Relaxed surfaces of ScBIr3 (Pm-3m)

Miller indices refer to the conventional cell with roughly a = 4.1 Å. A slab's termination, or an adsorbate's site, needn't be the most stable one. Unless it was free, the lattice is the bulk crystal's, which may come from another functional.

A (100) slab (8 B, 24 Ir and 8 Sc atoms), relaxed in r2SCAN with the first 20 atoms held:
40
Lattice="5.8225 0 0 0 5.8225 0 0 0 29.31" pbc="T T F"
Sc 0 0 11.567
Ir 2.911 0 11.567
Ir 0 2.911 11.567
Sc 2.911 2.911 11.567
B 2.911 0 13.626
Ir 1.456 1.456 13.626
Ir 4.367 1.456 13.626
B 0 2.911 13.626
Ir 1.456 4.367 13.626
Ir 4.367 4.367 13.626
Sc 0 0 15.684
Ir 2.911 0 15.684
Ir 0 2.911 15.684
Sc 2.911 2.911 15.684
B 2.911 0 17.743
Ir 1.456 1.456 17.743
Ir 4.367 1.456 17.743
B 0 2.911 17.743
Ir 1.456 4.367 17.743
Ir 4.367 4.367 17.743
Ir 2.084 0.827 6.964
Ir 0.023 2.888 7.469
Sc 2.962 3.141 7.658
Sc 5.592 5.772 7.658
B 2.893 0.019 8.623
B 5.821 2.913 9.41
Ir 1.497 1.414 9.646
Ir 4.3 1.411 9.637
Ir 1.5 4.434 9.637
Ir 4.314 4.42 9.636
Ir 2.911 0 19.791
Ir 0 2.911 19.789
Sc 0 0 19.861
Sc 2.911 2.911 19.861
Ir 1.456 1.456 21.683
Ir 4.367 1.456 21.684
Ir 1.456 4.367 21.684
Ir 4.366 4.367 21.683
B 2.911 0 22.126
B 0 2.911 22.123

A (111) slab (12 B, 36 Ir and 12 Sc atoms), relaxed in r2SCAN:
60
Lattice="5.8225 0 0 0 10.0849 0 0 0 29.1622" pbc="T T F"
B 0 10.035 7.5
Sc 0 3.426 8.683
Sc 2.911 8.352 8.697
Ir 1.339 0.771 8.776
Ir 4.483 0.771 8.776
Ir 2.911 3.607 8.776
Ir 1.621 5.819 8.805
Ir 4.201 5.819 8.805
Ir 0 8.495 8.798
B 2.911 1.785 9.589
B 0 6.634 9.644
Sc 0 0 11.026
Ir 2.911 0.061 10.985
Ir 1.483 2.517 11.013
Ir 4.34 2.517 11.013
Ir 0 5.043 11.047
Ir 1.43 7.543 11.027
Ir 4.392 7.543 11.027
Sc 2.911 5.045 11.061
B 2.911 8.439 12.122
B 0 3.331 12.171
Ir 0 1.683 13.42
Sc 2.911 1.681 13.381
Ir 1.438 4.187 13.417
Ir 4.385 4.187 13.417
Sc 0 6.724 13.397
Ir 2.911 6.761 13.4
Ir 1.471 9.239 13.404
Ir 4.351 9.239 13.404
B 2.911 5.066 14.567
B 0 10.061 14.595
Ir 1.473 0.855 15.746
Ir 4.349 0.855 15.746
Ir 2.911 3.359 15.742
Sc 0 3.362 15.781
Ir 1.44 5.888 15.759
Ir 4.383 5.888 15.759
Ir 0 8.366 15.762
Sc 2.911 8.404 15.765
B 2.911 1.712 16.992
B 0 6.688 17.04
Ir 2.911 0 18.116
Ir 1.429 2.525 18.149
Ir 4.394 2.525 18.149
Sc 2.911 5.042 18.136
Ir 1.481 7.584 18.135
Ir 4.341 7.584 18.135
Sc 0 10.082 18.101
Ir 0 4.981 18.178
B 2.911 8.493 19.518
B 0 3.257 19.573
Ir 0 1.435 20.386
Ir 1.572 4.272 20.386
Ir 4.251 4.272 20.386
Ir 2.911 6.632 20.364
Ir 1.29 9.309 20.358
Ir 4.532 9.309 20.358
Sc 2.911 1.616 20.479
Sc 0 6.775 20.465
B 2.911 5.092 21.662

A (110) slab (10 B, 30 Ir and 10 Sc atoms), relaxed in r2SCAN:
50
Lattice="5.8225 0 0 0 8.2343 0 0 0 29.4563" pbc="T T F"
Ir 1.239 6.176 7.699
Ir 4.584 6.176 7.699
B 2.911 2.059 8.622
B 2.911 6.176 8.759
Sc 0 0 8.99
Sc 0 4.117 8.99
Ir 2.911 0.067 9.064
Ir 2.911 4.05 9.064
Ir 1.532 2.059 10.357
Ir 4.291 2.059 10.357
Ir 1.457 6.176 10.38
Ir 4.365 6.176 10.38
B 0 2.059 11.711
Sc 2.911 0.011 11.817
Sc 2.911 4.106 11.817
B 0 6.176 11.808
Ir 0 0.02 11.856
Ir 0 4.097 11.856
Ir 1.421 2.059 13.295
Ir 4.402 2.059 13.295
Ir 1.462 6.176 13.265
Ir 4.361 6.176 13.265
Sc 0 0 14.728
Ir 2.911 0 14.728
B 2.911 2.059 14.705
Sc 0 4.117 14.728
Ir 2.911 4.117 14.728
B 2.911 6.176 14.751
Ir 1.462 2.059 16.191
Ir 4.361 2.059 16.191
Ir 1.421 6.176 16.161
Ir 4.402 6.176 16.161
B 0 2.059 17.648
Ir 0 4.137 17.601
Sc 2.911 4.128 17.639
Ir 0 8.214 17.601
Sc 2.911 8.223 17.639
B 0 6.176 17.746
Ir 1.457 2.059 19.077
Ir 4.365 2.059 19.077
Ir 1.532 6.176 19.1
Ir 4.291 6.176 19.1
Ir 2.911 4.185 20.393
Ir 2.911 8.167 20.393
Sc 0 0 20.466
Sc 0 4.117 20.466
B 2.911 2.059 20.697
B 2.911 6.176 20.835
Ir 1.239 2.059 21.757
Ir 4.584 2.059 21.757

A (210) slab (12 B, 36 Ir and 12 Sc atoms), relaxed in r2SCAN:
60
Lattice="8.2343 0 0 0 9.2062 0 0 0 25.9475" pbc="T T F"
Sc 0.095 0.384 7.729
Ir 2.027 4.514 7.847
Ir 1.4 6.941 7.771
Ir 7.074 7.47 7.898
B 2.057 2.46 8.078
B 6.152 2.75 8.356
Ir 4.101 2.743 8.672
Ir 8.214 2.815 8.67
Ir 2.09 0.893 9.41
Sc 4.013 5.551 9.39
B 2.103 7.862 9.409
Ir 6.16 0.972 9.453
Sc 8.221 5.546 9.466
B 6.127 8.02 9.606
Ir 2.085 3.713 10.321
Ir 6.13 3.725 10.253
Ir 0.007 8.332 10.273
Ir 4.085 8.319 10.251
Sc 0.002 1.804 11.145
Sc 4.105 1.811 11.177
Ir 6.139 6.542 11.153
Ir 2.067 6.573 11.194
Ir 1.997 9.16 11.996
Ir 6.179 9.153 11.989
Ir 8.219 4.606 12.096
B 2.046 4.701 12.121
Ir 4.115 4.65 12.09
B 6.171 4.692 12.122
Sc 4.1 7.394 12.946
Ir 2.055 2.758 12.968
Ir 6.172 2.766 12.98
Sc 8.217 7.336 13.001
B 2.054 0.831 13.825
B 6.163 0.823 13.826
Ir 4.101 0.918 13.851
Ir 8.232 0.873 13.858
Ir 2.062 5.577 13.959
Ir 6.115 5.57 13.952
Sc 4.119 3.72 14.802
Sc 8.222 3.713 14.77
Ir 2.022 8.188 14.795
Ir 6.184 8.157 14.753
Ir 6.203 1.811 15.627
Ir 2.013 1.798 15.695
Ir 4.124 6.398 15.674
Ir 8.202 6.411 15.696
B 2.01 6.71 16.341
Ir 2.043 4.551 16.495
Ir 6.207 4.631 16.537
B 6.22 6.868 16.539
Sc 4.103 9.184 16.481
Sc 8.131 9.179 16.558
Ir 4.097 2.709 17.277
Ir 8.218 2.78 17.275
B 2.035 2.773 17.592
B 6.174 3.064 17.869
Ir 2.957 7.26 18.049
Ir 6.144 1.01 18.101
Sc 4.213 5.14 18.219
Ir 5.518 7.789 18.176

A (221) slab (16 B, 48 Ir and 16 Sc atoms), relaxed in r2SCAN with the first 26 atoms held:
80
Lattice="9.2062 0 0 -3.6825 11.0475 0 0 0 25.8791" pbc="T T F"
Ir 8.286 1.227 11.567
B 2.762 3.989 11.567
Ir 7.365 3.989 11.567
Ir 6.444 6.751 11.567
B 0.921 9.513 11.567
Ir 5.524 9.513 11.567
Sc 5.524 1.841 12.253
Ir 4.603 4.603 12.253
Sc 3.682 7.365 12.253
Ir 2.762 10.127 12.253
Ir 2.762 2.455 12.94
Ir 1.841 5.217 12.94
B 6.444 5.217 12.94
Ir 0.921 7.979 12.94
Ir 0 10.741 12.94
B 4.603 10.741 12.94
Ir 0.921 0.307 13.626
Sc 0 3.069 13.626
Ir -0.921 5.831 13.626
Sc -1.841 8.592 13.626
B 2.762 0.921 14.312
Ir 7.365 0.921 14.312
Ir 6.444 3.682 14.312
B 0.921 6.444 14.312
Ir 5.524 6.444 14.312
Ir 4.603 9.206 14.312
B 3.922 4.861 7.258
B 1.046 0.353 7.536
Ir 4.501 3.073 7.694
Ir 3.218 6.536 7.836
Sc 1.877 3.749 8.308
Ir 2.818 0.922 8.381
Sc -0.001 9.104 8.363
B 4.921 1.071 8.453
Ir 0.83 6.424 8.476
Ir 0.184 1.497 8.932
Ir -2.623 9.956 8.947
Ir -0.867 4.523 8.96
Ir -1.65 6.974 8.963
Sc 5.515 4.911 9.431
Ir 6.343 2.099 9.566
Sc 3.702 10.438 9.584
Ir 4.468 7.645 9.681
B 8.21 2.797 10.015
B 6.37 8.22 10.03
Ir 3.734 2.751 10.222
Ir 1.875 8.274 10.209
Ir 0.956 11.046 10.19
Ir 2.715 5.644 10.29
Sc 1.853 0.633 10.915
Ir 0.875 3.391 10.933
Ir -0.946 8.902 10.924
Sc -0.028 6.15 10.981
Ir 4.654 1.54 14.931
Sc 1.831 9.82 14.944
Sc 3.675 4.297 14.967
Ir 2.766 7.071 14.978
Ir 1.792 2.213 15.608
Ir -0.913 10.37 15.599
Ir 0.866 4.903 15.719
Ir -0.035 7.667 15.677
B 6.515 2.096 15.872
B 4.668 7.763 15.856
Ir -0.826 2.812 16.284
Sc 7.339 5.519 16.31
Ir -2.623 8.32 16.28
Sc 5.475 11.032 16.365
Ir 6.361 0.389 16.945
Ir 5.396 3.466 16.928
Ir 4.468 6.025 16.933
Ir 3.434 8.962 16.938
B 0.655 3.663 17.479
Ir 2.735 4.001 17.491
B -0.883 8.499 17.461
Ir 0.93 9.51 17.46
Sc 3.741 1.207 17.592
Sc 1.826 6.845 17.552
Ir 1.129 1.706 18.061
Ir -1.736 10.322 18.076
B 4.485 4.551 18.342

A (100) slab (16 B, 48 Ir and 16 Sc atoms), relaxed in r2SCAN:
80
Lattice="5.8225 0 0 0 11.6451 0 0 0 31.3686" pbc="T T F"
Ir 2.911 1.016 7.19
Ir 0 1.895 7.19
Sc 2.911 3.336 7.869
Sc 0 11.22 7.869
B 0 3.044 8.868
B 2.911 11.512 8.868
B 2.911 5.83 9.242
B 0 8.726 9.242
Ir 1.456 1.456 9.565
Ir 4.367 1.456 9.565
Ir 1.397 4.424 9.703
Ir 4.425 4.424 9.703
Ir 1.456 7.278 9.731
Ir 4.367 7.278 9.731
Ir 1.514 10.132 9.703
Ir 4.308 10.132 9.703
Ir 2.911 0.091 11.506
Ir 0 2.82 11.506
Sc 2.911 2.923 11.54
Sc 0 11.633 11.54
Ir 2.911 5.825 11.616
Sc 0 5.872 11.625
Ir 0 8.732 11.616
Sc 2.911 8.685 11.625
B 0 2.913 13.505
B 2.911 11.643 13.505
B 2.911 5.822 13.645
B 0 8.734 13.645
Ir 1.456 1.456 13.656
Ir 4.367 1.456 13.656
Ir 1.46 4.363 13.663
Ir 4.363 4.363 13.663
Ir 1.456 7.278 13.723
Ir 4.367 7.278 13.723
Ir 1.451 10.193 13.663
Ir 4.371 10.193 13.663
Ir 2.911 0.001 15.636
Ir 0 2.911 15.636
Sc 2.911 2.919 15.665
Sc 0 5.814 15.704
Ir 2.911 5.823 15.733
Ir 0 8.733 15.733
Sc 2.911 8.742 15.704
Sc 0 11.637 15.665
Ir 1.456 1.456 17.645
Ir 4.367 1.456 17.645
B 2.911 0 17.723
B 0 2.912 17.723
Ir 1.451 4.371 17.706
Ir 4.371 4.371 17.706
Ir 1.456 7.278 17.713
Ir 4.367 7.278 17.713
Ir 1.46 10.185 17.706
Ir 4.363 10.185 17.706
B 2.911 5.821 17.863
B 0 8.736 17.863
Sc 0 0.049 19.743
Sc 2.911 2.862 19.743
Ir 2.911 0.002 19.753
Ir 0 2.909 19.753
Sc 0 5.81 19.828
Sc 2.911 8.746 19.828
Ir 2.911 5.914 19.862
Ir 0 8.643 19.862
Ir 1.456 1.456 21.638
Ir 4.367 1.456 21.638
Ir 1.514 4.31 21.665
Ir 4.308 4.31 21.665
Ir 1.397 10.247 21.665
Ir 4.425 10.247 21.665
Ir 1.456 7.278 21.803
Ir 4.367 7.278 21.803
B 2.911 0.008 22.127
B 0 2.904 22.127
B 2.911 5.69 22.5
B 0 8.867 22.5
Sc 0 5.397 23.5
Sc 2.911 9.159 23.5
Ir 2.911 6.839 24.178
Ir 0 7.718 24.178
